Relaxed surfaces of Nd2Rh3CuGe4 (C222)

Miller indices refer to the conventional cell with roughly a = 5.9 Å, b = 10.3 Å, c = 5.9 Å. A slab's termination, or an adsorbate's site, needn't be the most stable one. Unless it was free, the lattice is the bulk crystal's, which may come from another functional.

A (010) slab (2 Cu, 8 Ge, 4 Nd and 6 Rh atoms), relaxed in RPBE with the first 12 atoms held:
20
Lattice="5.9599 0 0 0 5.9622 0 0 0 24.7503" pbc="T T F"
Nd 1.486 1.489 6.87
Nd 4.474 4.473 6.87
Ge 4.485 1.508 7.701
Ge 1.475 4.455 7.701
Rh 0 0 9.144
Rh 2.98 0 9.144
Cu 0 2.981 9.144
Rh 2.98 2.981 9.144
Ge 1.478 1.498 10.473
Ge 4.482 4.464 10.473
Nd 4.47 1.471 11.778
Nd 1.49 4.491 11.778
Ge 1.505 1.507 13.133
Ge 4.455 4.456 13.133
Rh 0 0 14.392
Rh 0 2.981 14.449
Cu 2.98 2.981 14.433
Rh 2.98 0 14.45
Ge 4.519 1.444 15.714
Ge 1.441 4.518 15.714

A (010) slab (2 Cu, 8 Ge, 4 Nd and 6 Rh atoms), relaxed in RPBE with the first 12 atoms held:
20
Lattice="5.9599 0 0 0 5.9622 0 0 0 24.7503" pbc="T T F"
Ge 4.514 1.452 6.574
Ge 1.446 4.51 6.574
Rh 2.98 0 7.832
Rh 0 2.981 7.841
Rh 0 0 7.885
Cu 2.98 2.981 7.867
Ge 1.502 1.498 9.168
Ge 4.458 4.464 9.168
Nd 4.47 1.471 10.473
Nd 1.49 4.491 10.473
Ge 1.478 1.498 11.778
Ge 4.482 4.464 11.778
Cu 0 2.981 13.072
Rh 2.98 2.981 13.144
Rh 0 0 13.16
Rh 2.98 0 13.169
Ge 4.49 1.518 14.573
Ge 1.47 4.445 14.573
Nd 1.484 1.493 15.4
Nd 4.476 4.469 15.4

A (010) slab with C added as an adsorbate (1 C, 2 Cu, 8 Ge, 4 Nd and 6 Rh atoms), relaxed in RPBE with the first 12 atoms held:
21
Lattice="5.9599 0 0 0 5.9622 0 0 0 24.7503" pbc="T T F"
Ge 4.514 1.452 6.574
Ge 1.446 4.51 6.574
Rh 2.98 0 7.832
Rh 0 2.981 7.841
Rh 0 0 7.885
Cu 2.98 2.981 7.867
Ge 1.502 1.498 9.168
Ge 4.458 4.464 9.168
Nd 4.47 1.471 10.473
Nd 1.49 4.491 10.473
Ge 1.478 1.498 11.778
Ge 4.482 4.464 11.778
Cu 5.865 2.89 13.037
Rh 2.99 0.009 13.117
Rh 5.913 0.038 13.122
Rh 3.016 2.935 13.102
Ge 1.498 4.475 14.395
Ge 4.425 1.446 14.644
Nd 1.443 1.608 15.603
Nd 4.596 4.429 15.611
C 0.954 3.928 16.169

A (010) slab with C added as an adsorbate (1 C, 2 Cu, 8 Ge, 4 Nd and 6 Rh atoms), relaxed in RPBE with the first 12 atoms held:
21
Lattice="5.9599 0 0 0 5.9622 0 0 0 24.7503" pbc="T T F"
Nd 1.486 1.489 6.87
Nd 4.474 4.473 6.87
Ge 4.485 1.508 7.701
Ge 1.475 4.455 7.701
Rh 0 0 9.144
Rh 2.98 0 9.144
Cu 0 2.981 9.144
Rh 2.98 2.981 9.144
Ge 1.478 1.498 10.473
Ge 4.482 4.464 10.473
Nd 4.47 1.471 11.778
Nd 1.49 4.491 11.778
Ge 1.514 1.537 13.082
Ge 4.426 4.453 13.083
Rh 5.938 0.038 14.387
Rh 3.059 0.112 14.445
Rh 5.902 2.923 14.446
Cu 3.096 2.881 14.456
C 4.435 1.455 15.059
Ge 1.48 4.502 15.653
Ge 5.64 1.432 16.642

A (010) slab with CH3 added as an adsorbate (1 C, 2 Cu, 8 Ge, 3 H, 4 Nd and 6 Rh atoms), relaxed in RPBE with the first 12 atoms held:
24
Lattice="5.9599 0 0 0 5.9622 0 0 0 24.7503" pbc="T T F"
Nd 1.486 1.489 6.87
Nd 4.474 4.473 6.87
Ge 4.485 1.508 7.701
Ge 1.475 4.455 7.701
Rh 0 0 9.144
Rh 2.98 0 9.144
Cu 0 2.981 9.144
Rh 2.98 2.981 9.144
Ge 1.478 1.498 10.473
Ge 4.482 4.464 10.473
Nd 4.47 1.471 11.778
Nd 1.49 4.491 11.778
Ge 1.49 1.532 13.129
Ge 4.437 4.475 13.133
Rh 5.954 0.015 14.39
Rh 2.976 0.035 14.454
Cu 3.018 2.947 14.458
Rh 5.932 2.989 14.454
Ge 1.445 4.519 15.676
Ge 4.537 1.435 15.796
C 4.528 1.415 17.799
H 4.185 0.431 18.145
H 5.548 1.606 18.158
H 3.852 2.196 18.17

A (010) slab with CH3 added as an adsorbate (1 C, 2 Cu, 8 Ge, 3 H, 4 Nd and 6 Rh atoms), relaxed in RPBE with the first 12 atoms held:
24
Lattice="5.9599 0 0 0 5.9622 0 0 0 24.7503" pbc="T T F"
Ge 4.514 1.452 6.574
Ge 1.446 4.51 6.574
Rh 2.98 0 7.832
Rh 0 2.981 7.841
Rh 0 0 7.885
Cu 2.98 2.981 7.867
Ge 1.502 1.498 9.168
Ge 4.458 4.464 9.168
Nd 4.47 1.471 10.473
Nd 1.49 4.491 10.473
Ge 1.478 1.498 11.778
Ge 4.482 4.464 11.778
Cu 0.002 2.983 13.058
Rh 2.976 2.985 13.065
Rh 2.978 0 13.152
Rh 5.959 0.001 13.181
Ge 4.403 1.586 14.532
Ge 1.552 4.376 14.543
Nd 1.308 1.349 15.527
Nd 4.648 4.608 15.549
C 5.867 5.926 17.565
H 4.856 0.203 17.958
H 0.199 4.947 18.003
H 0.553 0.685 18.113
